Relaxed point defects in S5Se3Be8 (P-4)

Each is one defect in a periodic cell, named by the atoms that it adds and removes. Nearby atoms may have rearranged, and its site needn't be the most stable one. Unless it was free, the lattice is the bulk crystal's, which may come from another functional.

One S vacancy (Be32S19Se12, charge +2), relaxed in r2SCAN:
63
Lattice="-9.9578 0 0 0 -9.9578 0 -4.9789 -4.9789 9.9514" pbc="T T T"
S -4.976 -4.978 0.019
Be -8.673 -8.77 1.14
Be -1.28 -1.189 1.142
Be -3.718 -8.733 1.161
Be -6.28 -6.187 1.199
Be -1.294 -6.169 1.172
Be -8.658 -3.79 1.172
Be -3.672 -3.769 1.199
Be -6.235 -1.223 1.16
S -2.516 -9.973 2.416
S -7.437 -9.946 2.416
Se -9.928 -7.475 2.444
Se -9.978 -2.484 2.444
Se -4.984 -7.465 2.463
S -7.472 -4.979 2.46
S -2.477 -4.982 2.458
Se -4.97 -2.494 2.463
Be -8.385 -11.421 3.373
Be -11.529 -8.491 3.372
Be -3.75 -11.104 3.716
Be -6.204 -8.813 3.716
Be -8.716 -6.114 3.717
Be -3.734 -6.125 3.709
Be -11.193 -3.843 3.716
Be -6.217 -3.834 3.712
Se -7.477 -12.434 4.992
S -4.976 -9.96 4.973
Se -12.434 -7.48 4.996
Se -7.478 -7.481 4.951
S -9.953 -4.979 4.972
S -4.974 -4.982 4.97
Se -12.431 -2.48 4.95
Be -6.114 -11.198 6.224
Be -3.841 -8.719 6.224
Be -11.103 -6.203 6.225
Be -6.122 -6.22 6.228
Be -8.807 -3.751 6.225
Be -3.831 -3.738 6.228
Be -11.417 -11.529 6.568
Be -8.495 -8.388 6.566
S -9.938 -12.478 7.529
S -4.973 -12.442 7.484
Se -7.472 -9.981 7.5
Se -12.437 -9.935 7.502
S -4.979 -7.479 7.484
S -9.971 -7.44 7.528
Se -12.45 -4.986 7.483
Se -7.46 -4.974 7.483
Be -6.185 -13.632 8.74
Be -13.727 -6.284 8.741
Be -11.177 -13.679 8.779
Be -13.744 -11.256 8.766
Be -8.766 -11.239 8.798
Be -11.146 -8.674 8.798
Be -6.165 -8.662 8.769
Be -8.734 -6.238 8.778
S -12.447 -12.451 9.946
S -7.466 -12.443 9.948
S -14.931 -9.959 9.948
S -12.441 -7.474 9.949
S -7.46 -7.467 9.945
S -9.954 -4.98 9.949
S -4.977 -4.98 9.924

One S vacancy (Be32S19Se12, charge -2), loosely relaxed in r2SCAN:
63
Lattice="-9.9578 0 0 0 -9.9578 0 -4.9789 -4.9789 9.9514" pbc="T T T"
S -4.992 -9.93 0.031
S -4.962 -5.003 0.023
S -7.484 -2.477 0.023
S -2.463 -2.5 0.026
Be -8.668 -8.745 1.172
Be -3.695 -8.734 1.172
Be -6.261 -6.195 1.165
Be -1.293 -6.186 1.169
Be -8.673 -3.762 1.167
Be -3.678 -3.777 1.172
Be -6.279 -1.199 1.174
Be -1.281 -1.217 1.17
S -2.499 -9.968 2.428
Se -9.96 -7.466 2.44
S -7.455 -4.971 2.427
S -7.479 -9.949 2.465
Se -4.976 -7.464 2.465
S -2.475 -4.99 2.468
Se -9.956 -2.495 2.464
Se -4.978 -2.489 2.46
Be -8.72 -11.104 3.726
Be -3.731 -11.126 3.72
Be -11.234 -8.815 3.69
Be -6.236 -8.793 3.722
Be -8.683 -6.119 3.691
Be -3.72 -6.145 3.733
Be -11.191 -3.838 3.736
Be -6.224 -3.811 3.72
S -9.979 -9.938 4.947
Se -7.474 -7.455 4.95
Se -7.472 -12.445 4.989
S -4.98 -9.961 4.985
Se -2.485 -7.486 4.954
S -9.932 -5 4.954
S -4.973 -4.978 4.985
Se -12.442 -2.498 4.987
Be -11.129 -11.166 6.242
Be -3.782 -8.719 6.245
Be -9.163 -8.332 6.178
Be -10.75 -6.62 6.201
Be -6.179 -6.217 6.245
Be -8.79 -3.771 6.244
Be -6.188 -11.162 6.259
Be -3.77 -3.775 6.259
Se -7.584 -9.844 7.45
S -9.957 -12.448 7.484
S -4.979 -12.449 7.483
Se -12.372 -9.88 7.515
S -4.979 -7.469 7.486
Se -12.332 -5.091 7.456
Se -7.548 -5.061 7.52
Be -11.163 -13.674 8.735
Be -6.226 -13.682 8.711
Be -13.693 -11.211 8.708
Be -8.757 -11.217 8.733
Be -6.222 -8.655 8.733
Be -13.694 -6.275 8.734
Be -10.711 -8.223 8.951
Be -9.184 -6.696 8.962
S -12.451 -12.453 9.925
S -7.467 -12.442 9.922
S -4.985 -9.956 9.923
S -4.971 -4.977 9.928

One S vacancy (Be32S19Se12, charge +1, atomic moments summing to 0.3 μB), relaxed in r2SCAN:
63
Lattice="-9.9578 0 0 0 -9.9578 0 -4.9789 -4.9789 9.9514" pbc="T T T"
S -4.976 -4.979 0.01
S -7.465 -2.491 0
Be -8.666 -8.758 1.163
Be -3.697 -8.743 1.177
Be -6.276 -6.187 1.197
Be -1.292 -6.18 1.183
Be -8.661 -3.775 1.186
Be -3.679 -3.77 1.197
Be -6.256 -1.214 1.179
Be -1.287 -1.2 1.162
S -2.495 -9.969 2.437
S -7.457 -9.95 2.439
Se -9.941 -7.48 2.454
Se -4.978 -7.469 2.462
S -7.472 -4.979 2.459
S -2.479 -4.982 2.457
Se -9.97 -2.478 2.457
Se -4.975 -2.491 2.464
Be -11.349 -8.668 3.547
Be -8.567 -11.243 3.552
Be -3.736 -11.111 3.714
Be -6.217 -8.805 3.714
Be -8.711 -6.13 3.715
Be -3.726 -6.136 3.711
Be -11.2 -3.828 3.715
Be -6.227 -3.822 3.714
Se -12.423 -12.427 4.964
Se -7.483 -12.429 4.982
S -4.975 -9.959 4.973
Se -12.426 -7.488 4.981
Se -7.485 -7.489 4.964
S -9.955 -4.98 4.971
S -4.975 -4.981 4.971
Be -6.128 -11.202 6.226
Be -3.826 -8.713 6.225
Be -11.109 -6.22 6.226
Be -6.134 -6.231 6.229
Be -8.803 -3.738 6.226
Be -3.818 -3.727 6.228
Be -11.231 -11.338 6.383
Be -8.678 -8.58 6.382
S -9.945 -12.457 7.506
S -4.973 -12.442 7.486
Se -7.476 -9.973 7.492
Se -12.432 -9.943 7.489
S -9.966 -7.464 7.504
S -4.976 -7.477 7.486
Se -12.444 -4.981 7.483
Se -7.466 -4.978 7.483
Be -6.184 -13.639 8.743
Be -13.726 -6.277 8.743
Be -11.168 -13.66 8.762
Be -13.728 -11.252 8.753
Be -8.757 -11.247 8.776
Be -11.156 -8.667 8.778
Be -6.176 -8.666 8.757
Be -8.741 -6.263 8.758
S -12.443 -12.448 9.945
S -7.464 -12.447 9.948
S -14.928 -9.955 9.948
S -7.463 -7.471 9.945
S -9.956 -4.983 9.948
S -4.976 -4.98 9.936

One S vacancy (Be32S19Se12, charge -3, atomic moments summing to 0.3 μB), loosely relaxed in r2SCAN:
63
Lattice="-9.9578 0 0 0 -9.9578 0 -4.9789 -4.9789 9.9514" pbc="T T T"
S -4.986 -9.93 0.024
S -4.962 -5.015 0.023
S -7.482 -2.487 0.015
S -2.451 -2.498 0.024
Be -3.705 -3.75 1.147
Be -6.248 -1.229 1.144
Be -8.668 -8.747 1.175
Be -3.698 -8.738 1.17
Be -6.261 -6.199 1.161
Be -1.287 -6.189 1.171
Be -8.671 -3.757 1.168
Be -1.276 -1.215 1.166
S -2.497 -9.97 2.433
Se -9.956 -7.469 2.445
S -7.453 -4.973 2.433
S -7.471 -9.957 2.461
Se -4.983 -7.469 2.461
S -2.482 -4.984 2.459
Se -9.954 -2.487 2.465
Se -4.978 -2.49 2.477
Be -8.726 -11.095 3.737
Be -3.737 -11.126 3.729
Be -11.229 -8.803 3.709
Be -6.238 -8.788 3.731
Be -8.689 -6.129 3.709
Be -3.732 -6.143 3.722
Be -11.195 -3.828 3.727
Be -6.223 -3.806 3.729
Se -2.516 -7.485 4.947
S -9.929 -4.974 4.94
Se -7.471 -12.439 4.99
S -4.984 -9.965 4.985
S -9.985 -9.937 4.959
Se -7.473 -7.457 4.968
S -4.971 -4.976 4.986
Se -12.442 -2.498 4.989
Be -9.265 -8.24 6.139
Be -10.725 -6.633 6.096
Be -11.124 -11.172 6.239
Be -3.802 -8.724 6.245
Be -6.164 -6.218 6.241
Be -8.789 -3.759 6.243
Be -6.17 -11.174 6.266
Be -3.773 -3.775 6.268
S -4.973 -12.456 7.484
S -9.953 -12.447 7.486
Se -12.388 -9.895 7.51
Se -7.544 -9.877 7.469
S -4.978 -7.471 7.489
Se -12.35 -5.076 7.466
Se -7.533 -5.051 7.514
Be -11.159 -13.664 8.737
Be -6.214 -13.676 8.707
Be -13.704 -11.222 8.707
Be -8.747 -11.228 8.738
Be -6.206 -8.664 8.739
Be -13.704 -6.279 8.739
Be -10.68 -8.219 8.977
Be -9.197 -6.723 8.992
S -12.452 -12.453 9.929
S -7.459 -12.451 9.932
S -4.975 -9.963 9.935
S -4.971 -4.976 9.932

One Se vacancy (Be32S20Se11, charge +2), relaxed in r2SCAN:
63
Lattice="-9.9578 0 0 0 -9.9578 0 -4.9789 -4.9789 9.9514" pbc="T T T"
S -4.977 -9.957 0.007
S -0.009 -9.948 0.001
S -7.491 -7.466 0.008
S -2.472 -7.476 0.011
S -9.953 -4.99 0.002
S -4.985 -4.985 0.006
Be -8.417 -9.017 0.932
Be -1.549 -5.919 0.932
Be -3.707 -8.74 1.199
Be -6.256 -6.2 1.198
Be -3.702 -3.756 1.181
Be -8.677 -3.746 1.194
Be -6.261 -1.226 1.183
Be -1.286 -1.234 1.194
S -2.482 -9.961 2.438
S -7.477 -4.982 2.436
S -7.48 -9.956 2.463
Se -4.982 -7.471 2.456
S -2.481 -4.985 2.464
Se -9.96 -2.491 2.455
Se -4.979 -2.492 2.453
Be -8.717 -11.147 3.704
Be -3.749 -11.135 3.717
Be -6.213 -8.79 3.7
Be -3.75 -6.151 3.7
Be -11.202 -3.794 3.705
Be -6.213 -3.805 3.716
Be -11.468 -9.09 3.979
Be -8.451 -5.85 3.976
S -9.947 -9.972 4.982
S -4.981 -9.952 4.965
Se -12.413 -7.452 4.952
Se -7.505 -7.487 4.951
S -9.968 -4.97 4.982
S -4.981 -4.993 4.965
Se -7.468 -2.489 4.973
Se -2.492 -2.496 4.973
Be -6.142 -11.201 6.224
Be -3.824 -8.712 6.231
Be -6.137 -6.23 6.234
Be -3.824 -3.737 6.224
Be -11.131 -11.235 6.258
Be -8.822 -8.694 6.265
Be -11.098 -6.242 6.266
Be -8.791 -3.703 6.258
S -9.962 -12.45 7.51
S -4.982 -12.449 7.475
Se -12.454 -9.963 7.495
Se -7.474 -9.955 7.489
S -9.959 -7.47 7.515
S -4.977 -7.471 7.482
Se -12.447 -4.984 7.486
Se -7.465 -4.978 7.492
Be -11.153 -13.658 8.744
Be -6.173 -13.627 8.721
Be -13.75 -11.268 8.721
Be -8.767 -11.241 8.745
Be -6.197 -8.645 8.729
Be -13.723 -6.292 8.73
Be -11.173 -8.67 8.759
Be -8.748 -6.267 8.759
S -12.454 -7.473 9.95
S -7.465 -7.469 9.95

One Se vacancy (Be32S20Se11, charge -2), loosely relaxed in r2SCAN:
63
Lattice="-9.9578 0 0 0 -9.9578 0 -4.9789 -4.9789 9.9514" pbc="T T T"
S -0.014 -9.959 0.016
S -4.987 -9.926 0.02
S -7.472 -7.461 0.023
S -2.499 -7.459 0.038
S -9.96 -4.994 0.013
S -4.978 -4.977 0.025
S -2.493 -2.488 0
Be -8.665 -8.757 1.237
Be -8.668 -3.793 1.21
Be -3.674 -3.774 1.198
Be -6.287 -1.211 1.166
Be -1.31 -1.211 1.199
Be -3.741 -8.721 1.258
Be -6.273 -6.186 1.254
Be -1.242 -6.207 1.26
S -7.462 -10.009 2.421
Se -4.964 -2.473 2.449
S -2.478 -9.937 2.468
S -7.473 -4.976 2.49
S -2.501 -5.005 2.479
Se -9.982 -2.514 2.464
Se -5.088 -7.515 2.579
Se -9.845 -7.437 2.578
Be -8.708 -11.111 3.694
Be -3.7 -11.114 3.729
Be -11.163 -8.776 3.727
Be -3.782 -6.165 3.736
Be -11.216 -3.845 3.744
Be -6.231 -3.803 3.697
Be -6.457 -8.929 3.99
Be -8.439 -6.136 4.102
S -9.872 -9.898 4.944
Se -12.436 -12.454 4.994
Se -7.471 -12.438 4.983
S -4.925 -10.017 4.994
Se -12.445 -7.464 4.997
S -9.979 -4.953 5.022
S -5.06 -5.004 4.959
Be -8.02 -8.699 5.462
Be -6.78 -6.2 5.684
Be -11.067 -11.142 6.224
Be -3.869 -3.761 6.243
Be -6.126 -11.196 6.254
Be -3.846 -8.7 6.257
Be -11.1 -6.234 6.293
Be -8.825 -3.706 6.261
Se -7.457 -9.892 7.428
S -4.988 -12.466 7.523
S -9.96 -12.405 7.518
Se -12.432 -9.949 7.501
S -5.033 -7.474 7.453
S -9.958 -7.429 7.527
Se -12.477 -4.971 7.51
Se -7.5 -4.989 7.472
Be -8.727 -11.189 8.746
Be -6.17 -8.658 8.717
Be -11.139 -8.618 8.739
Be -13.788 -6.309 8.718
Be -8.8 -6.261 8.74
Be -6.215 -13.672 8.759
Be -11.18 -13.625 8.766
Be -13.723 -11.25 8.762
S -12.47 -7.482 9.947

One Se vacancy (Be32S20Se11, charge -1, atomic moments summing to 0.5 μB), loosely relaxed in r2SCAN:
63
Lattice="-9.9578 0 0 0 -9.9578 0 -4.9789 -4.9789 9.9514" pbc="T T T"
S -0.012 -9.96 0.011
S -4.989 -9.944 0.008
S -7.471 -7.462 0.015
S -2.505 -7.462 0.035
S -4.98 -4.974 0.014
Be -8.668 -8.751 1.223
Be -3.742 -8.733 1.248
Be -6.271 -6.19 1.239
Be -1.259 -6.189 1.239
Be -8.66 -3.792 1.204
Be -3.682 -3.768 1.196
Be -6.292 -1.197 1.183
Be -1.311 -1.212 1.196
S -7.481 -9.97 2.461
S -2.488 -9.943 2.464
Se -9.871 -7.441 2.548
S -7.467 -4.999 2.504
S -2.501 -4.994 2.471
Se -9.972 -2.51 2.454
Se -4.982 -2.479 2.454
Se -5.089 -7.506 2.574
Be -8.72 -11.121 3.697
Be -3.732 -11.102 3.722
Be -11.18 -8.784 3.717
Be -3.767 -6.158 3.725
Be -11.205 -3.842 3.73
Be -6.231 -3.813 3.711
Be -6.49 -8.821 3.987
Be -8.501 -6.201 3.989
S -9.895 -9.912 4.946
Se -12.44 -12.442 4.984
Se -7.472 -12.441 4.979
S -4.987 -9.974 4.992
Se -12.445 -7.465 4.984
S -9.94 -4.981 5
S -5.03 -5.002 4.971
Be -8.279 -8.634 5.726
Be -6.427 -6.291 6.012
Be -11.085 -11.154 6.227
Be -3.849 -8.697 6.227
Be -3.841 -3.751 6.239
Be -8.814 -3.71 6.248
Be -6.127 -11.214 6.253
Be -11.083 -6.245 6.259
Se -7.455 -9.923 7.443
S -9.88 -7.471 7.437
S -5.069 -7.444 7.41
S -4.977 -12.464 7.516
S -9.962 -12.42 7.507
Se -12.448 -9.936 7.49
Se -12.452 -4.984 7.493
Se -7.491 -4.977 7.479
Be -6.192 -8.657 8.721
Be -11.115 -8.631 8.707
Be -13.777 -6.277 8.715
Be -8.782 -6.271 8.727
Be -6.204 -13.658 8.763
Be -11.177 -13.632 8.761
Be -13.721 -11.247 8.758
Be -8.742 -11.211 8.751
S -4.979 -9.957 9.949
S -12.457 -7.473 9.925
S -7.474 -7.467 9.945

One Se vacancy (Be32S20Se11, charge -3, atomic moments summing to 0.4 μB), loosely relaxed in r2SCAN:
63
Lattice="-9.9578 0 0 0 -9.9578 0 -4.9789 -4.9789 9.9514" pbc="T T T"
S -4.987 -9.915 0.03
S -7.468 -7.464 0.022
S -2.501 -7.477 0.024
S -9.951 -5.018 0.029
S -4.964 -4.973 0.014
S -7.471 -2.488 0.037
S -2.488 -2.487 -0.001
S -0.02 -0.007 0.012
Be -8.669 -8.76 1.231
Be -6.272 -6.17 1.239
Be -8.664 -3.776 1.196
Be -3.67 -3.765 1.199
Be -6.272 -1.197 1.195
Be -1.309 -1.212 1.206
Be -3.742 -8.714 1.26
Be -1.246 -6.227 1.251
S -7.456 -9.981 2.428
S -7.481 -4.946 2.434
S -2.479 -9.934 2.476
S -2.496 -5.003 2.467
Se -9.973 -2.499 2.471
Se -4.961 -2.478 2.467
Se -5.079 -7.494 2.569
Se -9.859 -7.437 2.56
Be -8.691 -11.074 3.72
Be -3.703 -11.112 3.743
Be -11.151 -8.779 3.747
Be -3.784 -6.146 3.746
Be -6.239 -3.855 3.724
Be -11.238 -3.822 3.74
Be -6.41 -8.889 4.016
Be -8.534 -6.039 4.004
Se -12.443 -12.444 5.002
Se -7.47 -12.448 4.983
S -4.906 -10.007 5.018
S -9.85 -9.871 4.962
Se -12.447 -7.466 5.003
S -5.077 -5.057 4.962
S -10.03 -4.923 5.015
Be -7.878 -8.527 5.491
Be -7.089 -6.454 5.48
Be -11.045 -11.131 6.223
Be -3.891 -3.792 6.222
Be -6.133 -11.193 6.256
Be -3.828 -8.693 6.302
Be -11.108 -6.236 6.301
Be -8.807 -3.74 6.258
Se -7.434 -9.885 7.435
Se -7.5 -5.055 7.424
S -4.996 -12.486 7.514
S -9.945 -12.405 7.513
Se -12.409 -9.964 7.515
Se -12.481 -4.964 7.512
S -4.942 -7.511 7.561
S -9.995 -7.417 7.569
Be -6.239 -13.71 8.717
Be -8.703 -11.186 8.724
Be -6.141 -8.671 8.733
Be -8.797 -6.254 8.733
Be -11.175 -13.619 8.755
Be -13.724 -11.265 8.753
Be -11.153 -8.603 8.763
Be -13.748 -6.324 8.753

One Be vacancy (Be31S20Se12, charge -2), loosely relaxed in r2SCAN:
63
Lattice="-9.9578 0 0 0 -9.9578 0 -4.9789 -4.9789 9.9514" pbc="T T T"
S -4.994 -9.948 0.004
S -7.475 -7.473 0.003
S -2.495 -7.46 0.005
S -9.95 -5.003 0.015
S -4.976 -4.975 0.004
S -7.452 -2.494 0.012
Be -8.684 -8.764 1.192
Be -3.704 -8.734 1.191
Be -6.274 -6.187 1.204
Be -1.292 -6.192 1.194
Be -8.65 -3.786 1.196
Be -3.672 -3.751 1.19
Be -6.273 -1.198 1.191
Be -1.296 -1.205 1.179
S -7.475 -9.963 2.45
S -2.473 -4.973 2.44
Se -4.974 -2.465 2.446
S -2.494 -9.952 2.451
Se -9.966 -7.473 2.46
Se -4.985 -7.463 2.467
S -7.463 -4.985 2.461
Se -9.955 -2.493 2.455
Be -8.703 -11.12 3.72
Be -3.734 -11.104 3.723
Be -11.219 -8.79 3.724
Be -3.753 -6.078 3.734
Be -11.203 -3.824 3.721
Be -6.177 -3.835 3.732
Be -6.287 -8.762 3.751
Be -8.675 -6.192 3.755
S -4.95 -4.94 4.922
Se -12.435 -12.433 4.976
S -9.965 -9.964 4.973
S -4.983 -9.951 4.982
Se -7.458 -7.459 4.994
Se -2.503 -7.463 4.98
S -9.956 -4.981 4.98
Se -7.468 -2.493 4.976
Be -11.114 -11.205 6.235
Be -6.143 -11.207 6.234
Be -8.77 -8.673 6.183
Be -11.122 -6.228 6.234
Be -3.855 -3.757 6.176
Be -3.862 -8.667 6.29
Be -8.768 -3.758 6.289
S -4.983 -12.456 7.49
S -9.967 -12.439 7.501
Se -12.44 -9.965 7.494
Se -7.47 -9.954 7.495
S -9.957 -7.466 7.494
S -4.964 -7.502 7.548
Se -12.461 -4.98 7.49
Se -7.464 -4.992 7.479
Be -6.245 -13.677 8.714
Be -11.176 -13.648 8.745
Be -13.737 -11.26 8.745
Be -8.747 -11.247 8.749
Be -11.161 -8.657 8.748
Be -6.136 -8.648 8.739
Be -13.759 -6.327 8.729
Be -8.724 -6.218 8.717
S -7.466 -7.464 9.946
S -4.985 -4.982 9.946

One interstitial S atom (Be32S21Se12, charge -2), relaxed in r2SCAN:
65
Lattice="-9.9578 0 0 0 -9.9578 0 -4.9789 -4.9789 9.9514" pbc="T T T"
S -0.098 -4.883 0.004
S -7.542 -2.545 0.032
S -2.409 -2.536 0.003
S -6.846 -9.395 0.588
Be -8.594 -8.544 0.882
Be -3.584 -8.77 1.122
Be -1.276 -6.163 1.196
Be -6.342 -6.11 1.152
Be -8.711 -3.784 1.215
Be -3.699 -3.73 1.181
Be -1.268 -1.194 1.196
Be -6.665 -1.193 1.452
Se -9.914 -7.481 2.434
Se -5.025 -7.513 2.394
S -2.513 -4.974 2.437
Se -5.015 -2.429 2.439
S -2.446 -9.961 2.473
S -7.473 -4.933 2.503
Se -9.994 -2.513 2.519
S -7.652 -10.169 2.99
Be -3.753 -6.172 3.625
Be -3.736 -11.103 3.705
Be -6.289 -8.878 3.747
Be -11.164 -8.819 3.703
Be -8.7 -6.144 3.705
Be -11.244 -3.844 3.723
Be -6.22 -3.789 3.726
Be -8.846 -11.276 4.02
Se -2.48 -7.466 4.893
S -4.927 -4.98 4.913
Se -2.5 -12.445 4.986
S -4.958 -9.959 4.997
Se -7.465 -7.465 4.981
S -9.963 -4.998 4.977
S -10.053 -9.989 5.104
Se -7.476 -2.601 5.102
Be -6.061 -6.233 6.14
Be -6.146 -11.223 6.229
Be -8.814 -8.719 6.235
Be -3.802 -8.659 6.174
Be -11.121 -6.264 6.194
Be -3.8 -3.735 6.229
Be -11.177 -11.234 6.337
Be -8.805 -3.798 6.311
Se -12.468 -9.839 7.446
Se -12.426 -5.031 7.43
Se -7.329 -5.022 7.379
S -4.97 -12.415 7.473
Se -7.473 -9.959 7.481
S -9.925 -7.47 7.485
S -4.963 -7.462 7.457
S -9.976 -12.492 7.558
Be -8.476 -6.375 8.622
Be -6.182 -13.636 8.716
Be -13.864 -10.985 8.669
Be -6.191 -8.643 8.731
Be -10.927 -13.997 8.825
Be -8.758 -11.256 8.762
Be -11.167 -8.621 8.775
Be -13.722 -6.257 8.759
S -9.365 -5.062 9.73
S -12.654 -11.929 9.836
S -7.409 -12.393 9.937
S -9.944 -9.915 9.946
S -5.024 -4.962 9.908

One interstitial S atom (Be32S21Se12, charge -1, atomic moments summing to 0.6 μB), loosely relaxed in r2SCAN:
65
Lattice="-9.9578 0 0 0 -9.9578 0 -4.9789 -4.9789 9.9514" pbc="T T T"
S -0.056 -4.934 0
S -7.571 -2.605 0.02
S -2.436 -2.519 0.008
S -9.935 -0.004 0.006
S -6.481 -9.642 0.571
Be -8.466 -8.831 1.138
Be -3.528 -8.69 1.163
Be -6.306 -6.155 1.16
Be -1.253 -6.157 1.207
Be -8.728 -3.822 1.218
Be -3.693 -3.76 1.178
Be -1.268 -1.2 1.204
Be -6.663 -1.398 1.463
Se -9.917 -7.476 2.444
Se -5.002 -7.498 2.42
S -2.507 -4.979 2.446
Se -5.006 -2.468 2.441
S -2.451 -9.949 2.469
S -7.479 -4.973 2.477
Se -10.005 -2.526 2.51
S -7.71 -10.092 2.83
Be -3.744 -11.094 3.694
Be -6.285 -8.852 3.729
Be -11.188 -8.776 3.707
Be -3.751 -6.152 3.657
Be -8.719 -6.145 3.717
Be -11.254 -3.841 3.733
Be -6.241 -3.812 3.714
Be -8.891 -11.216 3.949
Se -2.494 -7.447 4.937
S -4.959 -4.975 4.916
Se -2.516 -12.432 4.971
S -4.981 -9.956 4.974
Se -7.474 -7.463 4.982
S -9.968 -4.984 4.992
Se -7.49 -2.543 5.042
S -10.054 -9.938 5.074
Be -6.155 -11.208 6.226
Be -8.821 -8.694 6.249
Be -3.818 -8.677 6.194
Be -11.133 -6.222 6.229
Be -6.073 -6.236 6.156
Be -3.838 -3.722 6.203
Be -11.176 -11.191 6.276
Be -8.806 -3.759 6.288
Se -12.483 -4.979 7.441
Se -7.333 -5.002 7.403
S -9.981 -12.41 7.484
S -4.978 -12.418 7.47
Se -12.478 -9.89 7.469
Se -7.473 -9.942 7.482
S -9.958 -7.451 7.513
S -4.971 -7.467 7.467
Be -6.142 -13.631 8.749
Be -8.747 -11.241 8.746
Be -13.81 -11.106 8.706
Be -6.184 -8.652 8.741
Be -8.557 -6.356 8.655
Be -11.262 -13.601 8.76
Be -11.175 -8.657 8.773
Be -13.733 -6.278 8.756
S -9.319 -14.745 9.605
S -7.371 -12.358 9.939
S -12.562 -12.174 9.85
S -9.949 -9.94 9.947

One interstitial Se atom (Be32S20Se13, charge -2), loosely relaxed in r2SCAN:
65
Lattice="-9.9578 0 0 0 -9.9578 0 -4.9789 -4.9789 9.9514" pbc="T T T"
S -0.117 -4.871 0
S -7.548 -2.558 0.041
S -2.412 -2.536 0.005
Se -6.828 -9.36 0.618
Be -8.684 -8.46 0.843
Be -3.583 -8.762 1.12
Be -1.283 -6.155 1.194
Be -6.344 -6.103 1.159
Be -8.721 -3.793 1.216
Be -3.695 -3.737 1.179
Be -1.273 -1.19 1.194
Be -6.682 -1.268 1.515
Se -9.927 -7.477 2.441
Se -5.007 -7.491 2.41
S -2.51 -4.97 2.438
Se -5.005 -2.448 2.45
S -2.451 -9.961 2.468
S -7.474 -4.93 2.51
Se -9.997 -2.51 2.519
S -7.633 -10.214 3.043
Be -3.738 -6.162 3.634
Be -3.734 -11.102 3.707
Be -6.282 -8.885 3.747
Be -11.17 -8.828 3.703
Be -8.694 -6.145 3.706
Be -11.242 -3.842 3.722
Be -6.219 -3.798 3.738
Be -8.858 -11.298 4.044
Se -2.475 -7.469 4.892
S -4.919 -4.981 4.919
Se -2.5 -12.445 4.988
S -4.95 -9.959 5.001
Se -7.464 -7.473 4.976
S -9.962 -5.001 4.974
S -10.057 -9.991 5.106
Se -7.475 -2.617 5.115
Be -6.054 -6.239 6.132
Be -6.147 -11.224 6.226
Be -8.814 -8.724 6.232
Be -3.799 -8.655 6.172
Be -11.116 -6.274 6.186
Be -3.797 -3.734 6.231
Be -11.184 -11.231 6.334
Be -8.801 -3.813 6.309
Se -12.468 -9.832 7.442
Se -12.416 -5.041 7.421
Se -7.324 -5.036 7.366
S -9.97 -12.486 7.547
S -4.971 -12.414 7.471
Se -7.473 -9.958 7.478
S -9.924 -7.476 7.483
S -4.959 -7.459 7.458
Be -8.463 -6.391 8.609
Be -10.856 -14.018 8.745
Be -6.195 -13.637 8.702
Be -13.886 -10.956 8.653
Be -6.198 -8.634 8.728
Be -8.756 -11.252 8.763
Be -11.168 -8.623 8.777
Be -13.717 -6.25 8.768
S -9.329 -5.059 9.703
S -12.692 -11.873 9.845
S -5.041 -14.909 9.9
S -7.409 -12.388 9.933
S -9.945 -9.917 9.946

One interstitial Se atom (Be32S20Se13, charge -1, atomic moments summing to 0.6 μB), loosely relaxed in r2SCAN:
65
Lattice="-9.9578 0 0 0 -9.9578 0 -4.9789 -4.9789 9.9514" pbc="T T T"
S -2.366 -7.347 0.009
S -4.986 -4.967 0.002
S -0.053 -4.926 0.005
S -7.595 -2.602 0.009
S -2.404 -2.575 0.017
S -0.004 -0.006 0.006
Se -6.281 -9.63 0.392
Be -8.545 -8.821 1.153
Be -3.414 -8.677 1.246
Be -6.308 -6.168 1.163
Be -1.242 -6.134 1.218
Be -8.733 -3.819 1.217
Be -3.692 -3.771 1.182
Be -1.281 -1.209 1.214
Be -6.663 -1.415 1.428
Se -4.979 -7.491 2.429
Se -5.006 -2.463 2.435
S -2.396 -9.954 2.547
Se -9.93 -7.473 2.467
S -7.489 -4.98 2.469
S -2.499 -4.973 2.458
Se -9.997 -2.523 2.518
S -7.696 -10.076 2.759
Be -3.742 -11.088 3.704
Be -6.28 -8.848 3.707
Be -8.718 -6.149 3.725
Be -3.741 -6.145 3.663
Be -11.25 -3.833 3.741
Be -6.254 -3.809 3.694
Be -11.164 -8.78 3.767
Be -8.868 -11.19 3.924
S -4.977 -4.974 4.878
Se -2.521 -12.432 4.976
S -4.995 -9.958 4.97
Se -7.475 -7.479 4.977
Se -2.492 -7.442 4.961
S -9.971 -4.987 4.997
Se -7.506 -2.539 5.033
S -10.026 -9.945 5.104
Be -6.062 -6.248 6.125
Be -6.18 -11.204 6.219
Be -3.822 -8.686 6.193
Be -11.139 -6.206 6.247
Be -3.897 -3.714 6.157
Be -11.166 -11.21 6.29
Be -8.822 -8.682 6.276
Be -8.808 -3.784 6.295
Se -12.576 -4.968 7.388
Se -7.308 -5.023 7.363
S -10.002 -12.463 7.529
S -5.005 -12.41 7.457
Se -7.494 -9.955 7.494
Se -12.478 -9.9 7.47
S -4.983 -7.486 7.458
S -9.962 -7.426 7.542
Be -11.534 -13.433 8.619
Be -6.167 -13.633 8.744
Be -13.854 -11.091 8.696
Be -6.18 -8.68 8.741
Be -8.481 -6.39 8.663
Be -13.769 -6.276 8.748
Be -8.759 -11.261 8.781
Be -11.183 -8.651 8.776
S -9.023 -14.812 9.729
S -12.649 -12.169 9.871
